Relaxed crystal structures

MgPdSe2 (P42/mmc), relaxed in r2SCAN:
{"group": "P4_2/mmc", "cell": {"a": 3.941, "c": 12.479}, "sites": [["Pd", "2a", 0, 0, 0], ["Mg", "2f", 0.5, 0.5, 0.25], ["Se", "4i", 0, 0.5, 0.1234]]}

ZnPdSe2 (P42/mmc), relaxed in r2SCAN:
{"group": "P4_2/mmc", "cell": {"a": 3.856, "c": 12.077}, "sites": [["Pd", "2a", 0, 0, 0], ["Zn", "2f", 0.5, 0.5, 0.25], ["Se", "4i", 0, 0.5, 0.1296]]}
